Relaxed structures from a DFT study of these cases:
- tricarbonyl(trimethylenemethane)ruthenium adsorbed on a full inhibitor layer of trimethoxy(propyl)silane (bound by Si(nPr)(OMe)3 + H* → SiC5H13O2* + CH4O; 1.6 per nm²) on amorphous Ta2O5 with 4.7 OH per nm²
- the reaction O-H* + Ru(tmm)(CO)3 → O-Ru(CO)3(tmm·H)* (Ru(tmm)(CO)3 = tricarbonyl(trimethylenemethane)ruthenium) at a full inhibitor layer of trimethoxy(propyl)silane (bound by Si(nPr)(OMe)3 + H* → SiC5H13O2* + CH4O; 1.6 per nm²) on amorphous Ta2O5 with 4.7 OH per nm²
- the reaction Ru(tmm)(CO)3 → Ru(tmm)(CO)2* + CO (Ru(tmm)(CO)3 = tricarbonyl(trimethylenemethane)ruthenium) at a full inhibitor layer of trimethoxy(propyl)silane (bound by Si(nPr)(OMe)3 + H* → SiC5H13O2* + CH4O; 1.6 per nm²) on amorphous Ta2O5 with 4.7 OH per nm²
- the reaction [C5H13O2Si]* + Ru(tmm)(CO)3 → [C5H13O2Si]Ru(tmm)(CO)2* + CO (Ru(tmm)(CO)3 = tricarbonyl(trimethylenemethane)ruthenium) at a full inhibitor layer of trimethoxy(propyl)silane (bound by Si(nPr)(OMe)3 + H* → SiC5H13O2* + CH4O; 1.6 per nm²) on amorphous Ta2O5 with 4.7 OH per nm²
- tricarbonyl(trimethylenemethane)ruthenium adsorbed on a full inhibitor layer of trimethoxy(propyl)silane (bound by Si(nPr)(OMe)3 + H* → SiC5H13O2* + CH4O; 1.6 per nm²), less one molecule per cell, on amorphous Ta2O5 with 4.7 OH per nm²
- the reaction O-H* + Ru(tmm)(CO)3 → O-Ru(CO)3(tmm·H)* (Ru(tmm)(CO)3 = tricarbonyl(trimethylenemethane)ruthenium) at a full inhibitor layer of trimethoxy(propyl)silane (bound by Si(nPr)(OMe)3 + H* → SiC5H13O2* + CH4O; 1.6 per nm²), less one molecule per cell, on amorphous Ta2O5 with 4.7 OH per nm²
- the reaction Ru(tmm)(CO)3 → Ru(tmm)(CO)2* + CO (Ru(tmm)(CO)3 = tricarbonyl(trimethylenemethane)ruthenium) at a full inhibitor layer of trimethoxy(propyl)silane (bound by Si(nPr)(OMe)3 + H* → SiC5H13O2* + CH4O; 1.6 per nm²), less one molecule per cell, on amorphous Ta2O5 with 4.7 OH per nm²
- the reaction [C5H13O2Si]* + Ru(tmm)(CO)3 → [C5H13O2Si]Ru(tmm)(CO)2* + CO (Ru(tmm)(CO)3 = tricarbonyl(trimethylenemethane)ruthenium) at a full inhibitor layer of trimethoxy(propyl)silane (bound by Si(nPr)(OMe)3 + H* → SiC5H13O2* + CH4O; 1.6 per nm²), less one molecule per cell, on amorphous Ta2O5 with 4.7 OH per nm²

They can include metastable forms and reference structures, such as a clean host or a free molecule. Learned potentials proposed many of the starting structures, and made any amorphous part.

A slab (C12H30O71RuSiTa24), relaxed in r2SCAN+rVV10 with the first 49 atoms held:
139
Lattice="11.1278 0 0 -0.443 11.4116 0 0 0 30" pbc="T T F"
H 3.724 9.519 6
H 2.882 7.387 6.176
O 2.842 9.295 6.318
O 2.924 6.495 6.567
H 0.595 9.244 6.573
H 1.854 0.684 7.546
O 0.745 9.534 7.479
H 6.773 5.905 7.679
O 9.882 7.999 7.74
O 7.698 6.181 7.752
O 4.599 10.291 7.785
O 2.536 0.328 8.125
O 4.84 5.154 8.054
Ta 2.679 9.712 8.248
Ta 3.183 6.081 8.387
O 7.596 0.341 8.471
O 9.711 10.951 8.577
H 5.228 4.593 8.747
O 1.61 5.16 8.701
O 10.525 2.332 8.774
O 10.202 5.142 8.752
Ta 9.133 6.652 8.841
O 3.209 7.957 8.753
Ta 5.841 0.005 9.033
O 1.934 2.64 8.963
Ta 10.502 9.309 9.037
O 4.866 1.625 9.154
Ta 9.224 1.087 9.33
Ta 0.371 3.85 9.551
O 7.918 2.576 9.663
O 1.227 9.525 9.707
Ta 3.028 1.444 9.814
O 8.508 8.423 9.819
O 3.427 10.754 9.916
O -0.254 7.551 10.129
O 3.652 5.793 10.381
O 8.093 5.995 10.474
O 5.946 4.169 10.618
O 5.814 10.594 10.649
Ta 7.89 4.029 10.814
O 9.86 3.814 10.904
O 9.649 0.663 11.041
O 5.704 8.032 10.97
O 10.435 9.963 11.014
O 1.763 1.004 11.234
O 3.557 2.826 11.165
O 1.224 3.877 11.188
Ta 7.494 7.897 11.373
O 2.809 8.551 11.393
Ta 0.807 8.427 11.548
Ta 4.327 4.609 11.555
Ta 4.375 9.513 11.609
Ta -0.213 11.402 12.222
O 1.24 6.769 12.428
O 7.696 9.404 12.477
O 3.765 11.197 12.523
O -0.045 2.024 12.553
O 8.009 3.52 12.587
Ta 1.95 2.707 12.709
O 10.203 8.098 12.698
O 0.993 9.981 12.724
O 5.388 5.456 12.917
Ta 10.049 3.601 12.954
O 2.921 4.598 12.961
O 9.975 5.439 12.982
O 7.696 6.822 12.996
O 4.814 8.99 13.346
O 3.559 2.278 13.684
O 9.694 11.106 13.696
O 1.617 0.864 13.761
O 0.78 3.92 13.806
Ta 1.74 5.83 14.029
Ta 3.465 0.364 14.09
Ta 9.652 7.027 14.077
Ta 8.185 10.161 14.173
O 6.701 11.319 14.242
Ta 6.503 5.937 14.344
O 3.065 7.13 14.308
O 9.418 3.164 14.738
O 0.154 6.688 14.912
O 8.667 8.491 14.974
O 2.894 10.05 15.011
O 8.374 5.685 15.134
Ta 4.026 8.539 15.147
O 5.68 7.258 15.246
O 6.323 4.366 15.417
O 4.808 0.794 15.463
H 0.726 2.452 15.827
O 2.172 5.137 15.823
Ta 8.109 3.786 15.908
Ta 6.53 0.377 16.065
O 5.435 9.713 16.114
O 7.361 2.063 16.234
O 7.992 10.768 16.179
H 2.336 2.123 16.422
H 0.035 0.114 16.481
H 6.037 9.134 16.602
C 1.353 2.52 16.721
O 3.467 7.854 16.859
H 8.347 10.298 16.942
H 3.149 6.947 16.961
Si 1.648 4.303 17.11
H 4.497 4.521 17.182
H 1.18 11.174 17.162
C 0.641 0.19 17.388
H 0.77 6.956 17.368
O 8.831 4.208 17.568
H 7.656 6.856 17.567
H 9.801 4.414 17.698
O 0.233 4.96 17.68
C 0.763 1.645 17.831
O 6.333 0.192 17.954
H 5.855 6.864 17.965
H 10.902 2.027 18.11
H 4.183 3.033 18.098
C 4.093 4.124 18.119
C 0.206 6.341 18.071
H 10.293 6.665 18.056
C 6.848 7.239 18.182
H -0.26 10.981 18.164
O 2.737 4.524 18.313
H 9.14 8.576 18.541
H 5.633 10.822 18.45
H 1.379 1.712 18.733
C 6.978 8.545 18.753
H 4.679 4.502 18.955
H 0.609 6.45 19.079
C 8.304 8.926 19.135
H 4.934 8.56 19.487
C 5.943 8.908 19.677
H 8.448 9.858 19.669
H 6.045 9.824 20.249
C 8.739 5.995 20.417
Ru 7.34 7.308 20.378
O 9.559 5.202 20.466
C 5.991 6.114 21.012
O 5.162 5.427 21.394
C 7.748 8.064 22.088
O 7.991 8.551 23.092

A slab (C12H30O71RuSiTa24), relaxed in r2SCAN+rVV10 with the first 49 atoms held:
139
Lattice="11.1278 0 0 -0.443 11.4116 0 0 0 30" pbc="T T F"
H 3.724 9.519 6
H 2.882 7.387 6.176
O 2.842 9.295 6.318
O 2.924 6.495 6.567
H 0.595 9.244 6.573
H 1.854 0.684 7.546
O 0.745 9.534 7.479
H 6.773 5.905 7.679
O 9.882 7.999 7.74
O 7.698 6.181 7.752
O 4.599 10.291 7.785
O 2.536 0.328 8.125
O 4.84 5.154 8.054
Ta 2.679 9.712 8.248
Ta 3.183 6.081 8.387
O 7.596 0.341 8.471
O 9.711 10.951 8.577
H 5.228 4.593 8.747
O 1.61 5.16 8.701
O 10.525 2.332 8.774
O 10.202 5.142 8.752
Ta 9.133 6.652 8.841
O 3.209 7.957 8.753
Ta 5.841 0.005 9.033
O 1.934 2.64 8.963
Ta 10.502 9.309 9.037
O 4.866 1.625 9.154
Ta 9.224 1.087 9.33
Ta 0.371 3.85 9.551
O 7.918 2.576 9.663
O 1.227 9.525 9.707
Ta 3.028 1.444 9.814
O 8.508 8.423 9.819
O 3.427 10.754 9.916
O -0.254 7.551 10.129
O 3.652 5.793 10.381
O 8.093 5.995 10.474
O 5.946 4.169 10.618
O 5.814 10.594 10.649
Ta 7.89 4.029 10.814
O 9.86 3.814 10.904
O 9.649 0.663 11.041
O 5.704 8.032 10.97
O 10.435 9.963 11.014
O 1.763 1.004 11.234
O 3.557 2.826 11.165
O 1.224 3.877 11.188
Ta 7.494 7.897 11.373
O 2.809 8.551 11.393
Ta 4.325 4.607 11.555
Ta 0.805 8.425 11.551
Ta 4.373 9.513 11.607
Ta -0.207 11.403 12.217
O 1.247 6.778 12.447
O 7.697 9.404 12.479
O 3.773 11.198 12.525
O -0.047 2.021 12.555
O 8.005 3.517 12.585
Ta 1.948 2.709 12.712
O 10.199 8.098 12.695
O 0.997 9.981 12.722
O 5.386 5.45 12.92
Ta 10.043 3.599 12.955
O 2.918 4.605 12.963
O 9.973 5.437 12.982
O 7.691 6.821 12.996
O 4.807 8.979 13.344
O 3.566 2.292 13.686
O 9.714 11.1 13.699
O 1.631 0.872 13.761
O 0.773 3.916 13.802
Ta 1.735 5.822 14.045
Ta 3.486 0.381 14.093
Ta 9.649 7.026 14.076
Ta 8.201 10.162 14.17
O 6.742 11.346 14.24
Ta 6.503 5.931 14.346
O 3.056 7.117 14.373
O 9.404 3.178 14.737
O 0.148 6.69 14.915
O 8.67 8.49 14.978
O 2.917 10.063 15.01
O 8.373 5.692 15.135
Ta 4.039 8.548 15.152
O 5.677 7.247 15.252
O 4.862 0.805 15.434
O 6.329 4.361 15.424
O 2.105 5.075 15.828
H 0.396 2.524 15.933
Ta 8.114 3.802 15.93
Ta 6.568 0.387 16.068
O 5.475 9.715 16.082
H 0.191 11.383 16.096
O 8.021 10.773 16.182
O 7.391 2.073 16.282
H 2.642 1.509 16.401
H 6.065 9.136 16.585
C 0.858 2.614 16.921
O 3.501 7.923 16.901
H 8.355 10.283 16.941
H 3.166 7.029 17.039
C 1.128 0.098 17.063
C 1.829 1.451 17.139
Si 1.517 4.337 17.147
H 4.393 4.881 17.191
H 1.383 10.68 17.199
H 0.832 7.113 17.289
H 0.037 2.512 17.644
H 4.21 3.181 17.64
O 8.834 4.275 17.576
H 7.781 6.966 17.557
H 9.774 4.585 17.722
O 0.201 5.171 17.727
H 0.362 0.035 17.842
O 6.328 0.173 17.948
H 5.975 6.86 17.907
C 4.048 4.208 17.982
H 2.33 1.553 18.107
C 0.288 6.561 18.057
H 10.399 6.953 18.107
C 6.938 7.29 18.157
O 2.676 4.446 18.297
H 5.597 10.802 18.426
H 9.136 8.747 18.622
C 6.971 8.59 18.756
H 4.632 4.372 18.886
H 0.771 6.685 19.028
C 8.26 9.039 19.191
H 4.907 8.472 19.419
C 5.887 8.872 19.652
H 8.331 9.968 19.743
H 5.918 9.78 20.245
C 8.83 6.12 20.422
Ru 7.355 7.342 20.367
O 9.702 5.384 20.465
C 6.069 6.045 20.927
O 5.275 5.295 21.26
C 7.658 8.075 22.108
O 7.832 8.557 23.129

A slab (C5H24O68SiTa24), relaxed in r2SCAN+rVV10 with the first 49 atoms held:
122
Lattice="11.1278 0 0 -0.443 11.4116 0 0 0 27.5" pbc="T T F"
H 3.724 9.519 6
H 2.882 7.387 6.176
O 2.842 9.295 6.318
O 2.924 6.495 6.567
H 0.595 9.244 6.573
H 1.854 0.684 7.546
O 0.745 9.534 7.479
H 6.773 5.905 7.679
O 9.882 7.999 7.74
O 7.698 6.181 7.752
O 4.599 10.291 7.785
O 2.536 0.328 8.125
O 4.84 5.154 8.054
Ta 2.679 9.712 8.248
Ta 3.183 6.081 8.387
O 7.596 0.341 8.471
O 9.711 10.951 8.577
H 5.228 4.593 8.747
O 1.61 5.16 8.701
O 10.525 2.332 8.774
O 10.202 5.142 8.752
Ta 9.133 6.652 8.841
O 3.209 7.957 8.753
Ta 5.841 0.005 9.033
O 1.934 2.64 8.963
Ta 10.502 9.309 9.037
O 4.866 1.625 9.154
Ta 9.224 1.087 9.33
Ta 0.371 3.85 9.551
O 7.918 2.576 9.663
O 1.227 9.525 9.707
Ta 3.028 1.444 9.814
O 8.508 8.423 9.819
O 3.427 10.754 9.916
O -0.254 7.551 10.129
O 3.652 5.793 10.381
O 8.093 5.995 10.474
O 5.946 4.169 10.618
O 5.814 10.594 10.649
Ta 7.89 4.029 10.814
O 9.86 3.814 10.904
O 9.649 0.663 11.041
O 5.704 8.032 10.97
O 10.435 9.963 11.014
O 1.763 1.004 11.234
O 3.557 2.826 11.165
O 1.224 3.877 11.188
Ta 7.494 7.897 11.373
O 2.809 8.551 11.393
Ta 0.807 8.427 11.547
Ta 4.328 4.611 11.557
Ta 4.377 9.51 11.612
Ta -0.211 11.403 12.218
O 1.235 6.77 12.428
O 7.698 9.415 12.463
O 3.767 11.197 12.523
O -0.043 2.026 12.553
O 8.01 3.515 12.585
Ta 1.951 2.71 12.709
O 10.195 8.096 12.694
O 0.991 9.979 12.725
O 5.383 5.465 12.92
Ta 10.047 3.601 12.955
O 2.92 4.598 12.962
O 9.967 5.439 12.985
O 7.685 6.829 13.001
O 4.814 8.983 13.345
O 3.563 2.28 13.683
O 9.697 11.112 13.693
O 1.62 0.865 13.761
O 0.779 3.923 13.807
Ta 1.738 5.833 14.03
Ta 3.467 0.369 14.088
Ta 9.646 7.029 14.076
Ta 8.184 10.168 14.156
O 6.695 11.318 14.24
O 3.075 7.123 14.294
Ta 6.493 5.942 14.356
O 9.414 3.159 14.737
O 0.15 6.696 14.909
O 8.654 8.5 14.962
O 2.901 10.055 15.011
O 8.365 5.683 15.13
Ta 4.016 8.534 15.153
O 5.672 7.253 15.284
O 6.314 4.359 15.406
O 4.81 0.795 15.47
H 0.798 2.464 15.824
O 2.161 5.152 15.829
Ta 8.103 3.786 15.904
Ta 6.53 0.379 16.065
O 5.447 9.706 16.103
O 7.354 2.062 16.247
O 8.003 10.789 16.164
H 0.092 0.131 16.443
H 2.387 2.157 16.483
H 6.114 9.118 16.478
C 1.388 2.541 16.743
O 3.407 7.883 16.846
H 8.444 10.401 16.924
H 3.114 6.977 17.008
Si 1.637 4.332 17.125
H 1.212 11.195 17.177
H 4.471 4.717 17.254
C 0.664 0.204 17.372
H 0.651 6.982 17.422
O 8.829 4.193 17.56
H 9.802 4.413 17.674
O 0.2 4.958 17.677
C 0.762 1.658 17.826
O 6.328 0.159 17.958
H 10.89 2.032 18.069
C 0.149 6.322 18.131
H -0.257 10.989 18.13
H 4.27 3.253 18.239
C 4.082 4.33 18.201
H 10.227 6.608 18.195
O 2.69 4.609 18.346
H 5.47 10.828 18.4
H 1.344 1.723 18.75
H 4.609 4.807 19.027
H 0.615 6.403 19.114

A slab (C5H24O68SiTa24), relaxed in r2SCAN+rVV10 with the first 49 atoms held:
122
Lattice="11.1278 0 0 -0.443 11.4116 0 0 0 27.5" pbc="T T F"
H 3.724 9.519 6
H 2.882 7.387 6.176
O 2.842 9.295 6.318
O 2.924 6.495 6.567
H 0.595 9.244 6.573
H 1.854 0.684 7.546
O 0.745 9.534 7.479
H 6.773 5.905 7.679
O 9.882 7.999 7.74
O 7.698 6.181 7.752
O 4.599 10.291 7.785
O 2.536 0.328 8.125
O 4.84 5.154 8.054
Ta 2.679 9.712 8.248
Ta 3.183 6.081 8.387
O 7.596 0.341 8.471
O 9.711 10.951 8.577
H 5.228 4.593 8.747
O 1.61 5.16 8.701
O 10.525 2.332 8.774
O 10.202 5.142 8.752
Ta 9.133 6.652 8.841
O 3.209 7.957 8.753
Ta 5.841 0.005 9.033
O 1.934 2.64 8.963
Ta 10.502 9.309 9.037
O 4.866 1.625 9.154
Ta 9.224 1.087 9.33
Ta 0.371 3.85 9.551
O 7.918 2.576 9.663
O 1.227 9.525 9.707
Ta 3.028 1.444 9.814
O 8.508 8.423 9.819
O 3.427 10.754 9.916
O -0.254 7.551 10.129
O 3.652 5.793 10.381
O 8.093 5.995 10.474
O 5.946 4.169 10.618
O 5.814 10.594 10.649
Ta 7.89 4.029 10.814
O 9.86 3.814 10.904
O 9.649 0.663 11.041
O 5.704 8.032 10.97
O 10.435 9.963 11.014
O 1.763 1.004 11.234
O 3.557 2.826 11.165
O 1.224 3.877 11.188
Ta 7.494 7.897 11.373
O 2.809 8.551 11.393
Ta 0.805 8.426 11.55
Ta 4.327 4.61 11.557
Ta 4.376 9.509 11.609
Ta -0.205 11.403 12.214
O 1.238 6.778 12.444
O 7.698 9.415 12.464
O 3.775 11.199 12.524
O -0.044 2.023 12.557
O 8.006 3.512 12.583
Ta 1.95 2.712 12.712
O 10.186 8.095 12.687
O 0.993 9.978 12.725
O 5.381 5.459 12.924
Ta 10.042 3.597 12.957
O 2.915 4.604 12.964
O 9.967 5.436 12.986
O 7.678 6.828 13
O 4.811 8.973 13.342
O 3.571 2.293 13.686
O 9.715 11.108 13.696
O 1.636 0.872 13.76
O 0.775 3.918 13.806
Ta 1.732 5.826 14.043
Ta 3.489 0.383 14.09
Ta 9.64 7.029 14.074
Ta 8.198 10.17 14.153
O 6.734 11.345 14.241
O 3.071 7.109 14.341
Ta 6.492 5.936 14.358
O 9.4 3.173 14.736
O 0.143 6.705 14.907
O 8.655 8.499 14.966
O 2.923 10.065 15.005
O 8.362 5.69 15.13
Ta 4.028 8.54 15.153
O 5.673 7.246 15.29
O 4.861 0.802 15.446
O 6.319 4.353 15.413
O 2.088 5.113 15.842
Ta 8.105 3.8 15.924
H 0.368 2.578 15.994
H 0.683 0.029 16.137
Ta 6.565 0.385 16.072
O 5.479 9.707 16.076
O 8.03 10.788 16.168
O 7.383 2.07 16.294
H 2.654 1.629 16.361
H 6.137 9.114 16.46
O 3.426 7.935 16.873
H 8.447 10.362 16.921
C 0.864 2.673 16.966
C 1.215 0.168 17.083
C 1.879 1.54 17.134
H 3.122 7.038 17.051
Si 1.486 4.409 17.173
H 1.496 10.769 17.188
H 4.145 3.53 17.329
H 0.761 7.185 17.336
O 8.826 4.27 17.566
H 0.074 2.544 17.718
H 9.757 4.617 17.703
O 0.146 5.227 17.723
H 4.474 5.232 17.673
H 0.485 0.083 17.894
O 6.327 0.137 17.956
H 2.418 1.653 18.08
C 4 4.327 18.064
C 0.196 6.616 18.076
H 10.299 6.99 18.094
O 2.619 4.562 18.343
H 5.452 10.805 18.382
H 4.49 4.043 18.996
H 0.647 6.732 19.062

A slab (C12H30O71RuSiTa24), relaxed in r2SCAN+rVV10 with the first 49 atoms held:
139
Lattice="11.1278 0 0 -0.443 11.4116 0 0 0 30" pbc="T T F"
H 3.724 9.519 6
H 2.882 7.387 6.176
O 2.842 9.295 6.318
O 2.924 6.495 6.567
H 0.595 9.244 6.573
H 1.854 0.684 7.546
O 0.745 9.534 7.479
H 6.773 5.905 7.679
O 9.882 7.999 7.74
O 7.698 6.181 7.752
O 4.599 10.291 7.785
O 2.536 0.328 8.125
O 4.84 5.154 8.054
Ta 2.679 9.712 8.248
Ta 3.183 6.081 8.387
O 7.596 0.341 8.471
O 9.711 10.951 8.577
H 5.228 4.593 8.747
O 1.61 5.16 8.701
O 10.525 2.332 8.774
O 10.202 5.142 8.752
Ta 9.133 6.652 8.841
O 3.209 7.957 8.753
Ta 5.841 0.005 9.033
O 1.934 2.64 8.963
Ta 10.502 9.309 9.037
O 4.866 1.625 9.154
Ta 9.224 1.087 9.33
Ta 0.371 3.85 9.551
O 7.918 2.576 9.663
O 1.227 9.525 9.707
Ta 3.028 1.444 9.814
O 8.508 8.423 9.819
O 3.427 10.754 9.916
O -0.254 7.551 10.129
O 3.652 5.793 10.381
O 8.093 5.995 10.474
O 5.946 4.169 10.618
O 5.814 10.594 10.649
Ta 7.89 4.029 10.814
O 9.86 3.814 10.904
O 9.649 0.663 11.041
O 5.704 8.032 10.97
O 10.435 9.963 11.014
O 1.763 1.004 11.234
O 3.557 2.826 11.165
O 1.224 3.877 11.188
Ta 7.494 7.897 11.373
O 2.809 8.551 11.393
Ta 4.328 4.613 11.56
Ta 0.802 8.427 11.552
Ta 4.375 9.511 11.609
Ta -0.202 11.402 12.216
O 7.696 9.421 12.449
O 1.244 6.779 12.455
O -0.031 2.021 12.566
O 8.007 3.513 12.582
O 3.802 11.191 12.552
Ta 1.964 2.706 12.713
O 10.19 8.09 12.69
O 0.989 9.975 12.727
O 5.382 5.471 12.915
Ta 10.045 3.598 12.951
O 2.917 4.602 12.966
O 9.973 5.435 12.997
O 7.681 6.83 13.001
O 4.804 8.945 13.34
O 3.593 2.298 13.69
O 9.713 11.122 13.687
O 1.664 0.871 13.77
O 0.78 3.915 13.803
Ta 1.712 5.816 14.046
Ta 3.524 0.397 14.121
Ta 9.629 7.035 14.082
Ta 8.186 10.188 14.139
O 6.725 11.341 14.253
Ta 6.494 5.933 14.357
O 3.059 7.083 14.378
O 9.398 3.175 14.727
O 0.135 6.706 14.919
O 8.644 8.511 14.954
O 2.918 10.053 15.002
O 8.357 5.692 15.133
Ta 4.028 8.531 15.138
O 5.662 7.221 15.303
O 6.313 4.34 15.39
O 4.828 0.782 15.54
H 0.38 2.543 15.776
Ta 8.093 3.781 15.914
O 2.063 5.085 15.856
H 0.425 0.012 15.962
O 5.49 9.67 16.046
Ta 6.57 0.346 16.139
O 8.073 10.817 16.148
O 7.378 2.073 16.284
H 6.126 9.068 16.45
H 2.497 1.405 16.518
C 0.721 2.611 16.811
O 3.432 7.942 16.897
H 8.577 10.418 16.86
C 0.839 0.086 16.97
H 3.056 7.057 16.979
C 1.593 1.401 17.144
Si 1.457 4.291 17.129
H 1.036 10.627 17.134
H 4.128 3.205 17.226
H 0.55 7.132 17.305
H 10.941 2.553 17.427
H 4.399 4.942 17.394
O 8.795 4.252 17.577
H 0.006 0.044 17.681
H 9.716 4.6 17.72
O 0.193 5.139 17.799
O 6.47 0.042 17.942
C 4 4.059 17.901
H 3.496 10.474 17.936
H 1.962 1.491 18.168
C 0.351 6.511 18.181
O 8.092 8.21 18.229
O 2.635 4.251 18.271
H 4.113 0.702 18.611
H 10.548 6.835 18.646
C 7.567 9.106 18.706
H 4.573 3.879 18.812
C 3.455 11.074 18.844
H 1.167 6.61 18.901
H 4.384 8.592 19.03
H 2.432 11.015 19.234
C 8.397 0.449 19.734
Ru 6.615 10.476 19.653
O 9.184 1.271 19.755
C 4.732 9.186 19.87
C 4.338 10.538 19.919
H 5.181 1.071 20.729
C 5.382 0.013 20.847
H 4.957 8.642 20.78
C 7.171 9.728 21.275
H 5.137 11.104 21.863
O 7.516 9.293 22.276

A slab (C12H30O71RuSiTa24), relaxed in r2SCAN+rVV10 with the first 49 atoms held:
139
Lattice="11.1278 0 0 -0.443 11.4116 0 0 0 30" pbc="T T F"
H 3.724 9.519 6
H 2.882 7.387 6.176
O 2.842 9.295 6.318
O 2.924 6.495 6.567
H 0.595 9.244 6.573
H 1.854 0.684 7.546
O 0.745 9.534 7.479
H 6.773 5.905 7.679
O 9.882 7.999 7.74
O 7.698 6.181 7.752
O 4.599 10.291 7.785
O 2.536 0.328 8.125
O 4.84 5.154 8.054
Ta 2.679 9.712 8.248
Ta 3.183 6.081 8.387
O 7.596 0.341 8.471
O 9.711 10.951 8.577
H 5.228 4.593 8.747
O 1.61 5.16 8.701
O 10.525 2.332 8.774
O 10.202 5.142 8.752
Ta 9.133 6.652 8.841
O 3.209 7.957 8.753
Ta 5.841 0.005 9.033
O 1.934 2.64 8.963
Ta 10.502 9.309 9.037
O 4.866 1.625 9.154
Ta 9.224 1.087 9.33
Ta 0.371 3.85 9.551
O 7.918 2.576 9.663
O 1.227 9.525 9.707
Ta 3.028 1.444 9.814
O 8.508 8.423 9.819
O 3.427 10.754 9.916
O -0.254 7.551 10.129
O 3.652 5.793 10.381
O 8.093 5.995 10.474
O 5.946 4.169 10.618
O 5.814 10.594 10.649
Ta 7.89 4.029 10.814
O 9.86 3.814 10.904
O 9.649 0.663 11.041
O 5.704 8.032 10.97
O 10.435 9.963 11.014
O 1.763 1.004 11.234
O 3.557 2.826 11.165
O 1.224 3.877 11.188
Ta 7.494 7.897 11.373
O 2.809 8.551 11.393
Ta 4.327 4.612 11.559
Ta 0.802 8.427 11.551
Ta 4.376 9.511 11.607
Ta -0.205 11.402 12.218
O 1.243 6.778 12.453
O 7.688 9.417 12.458
O 3.799 11.189 12.549
O -0.03 2.021 12.564
O 8.008 3.518 12.583
Ta 1.964 2.704 12.714
O 10.186 8.088 12.683
O 0.987 9.974 12.728
O 5.382 5.47 12.914
Ta 10.047 3.599 12.95
O 2.917 4.6 12.968
O 9.982 5.435 12.996
O 7.684 6.826 12.997
O 4.814 8.951 13.339
O 3.592 2.292 13.689
O 9.708 11.122 13.69
O 1.66 0.867 13.767
O 0.784 3.91 13.811
Ta 1.71 5.816 14.043
Ta 3.518 0.389 14.118
Ta 9.629 7.037 14.079
Ta 8.179 10.191 14.145
O 6.737 11.365 14.259
Ta 6.498 5.929 14.352
O 3.065 7.081 14.362
O 9.399 3.168 14.723
O 0.137 6.713 14.914
O 8.65 8.508 14.957
O 2.92 10.045 14.997
O 8.359 5.686 15.126
Ta 4.032 8.522 15.131
O 5.672 7.223 15.294
O 6.313 4.332 15.385
O 4.827 0.779 15.535
H 0.276 2.634 15.876
Ta 8.089 3.772 15.908
O 2.062 5.113 15.866
H 0.388 0.123 15.958
O 5.475 9.676 16.069
Ta 6.556 0.339 16.153
O 8.046 10.765 16.172
O 7.393 2.059 16.288
H 2.471 1.535 16.421
H 6.083 9.086 16.529
H 8.485 10.232 16.839
C 0.873 0.162 16.935
C 0.7 2.685 16.881
O 3.446 7.919 16.884
H 3.076 7.031 16.97
H 1.095 10.709 17.011
C 1.615 1.483 17.108
Si 1.435 4.369 17.159
H 4.347 4.928 17.322
H 0.564 7.21 17.282
H 4.121 3.183 17.492
H 10.976 2.602 17.569
O 8.785 4.267 17.566
H 0.094 0.069 17.7
H 9.694 4.643 17.711
O 0.16 5.229 17.788
O 6.418 0.109 17.964
C 3.969 4.148 17.989
H 3.576 10.059 17.991
H 2.052 1.542 18.109
C 0.294 6.609 18.152
H 3.946 0.405 18.28
O 2.598 4.364 18.318
H 10.46 6.946 18.536
C 3.393 10.834 18.732
H 4.543 4.163 18.917
H 1.053 6.72 18.931
O 8.681 9.122 18.874
H 2.356 10.733 19.069
C 7.873 9.851 19.228
H 4.737 8.655 19.439
C 7.972 1.253 19.885
O 8.579 2.213 19.921
C 4.24 10.671 19.946
Ru 6.514 11.022 19.879
C 4.885 9.438 20.176
H 4.621 1.35 20.413
C 5.005 0.388 20.736
H 5.096 9.1 21.183
C 7.013 10.652 21.645
H 5.154 0.289 21.805
O 7.318 10.433 22.726
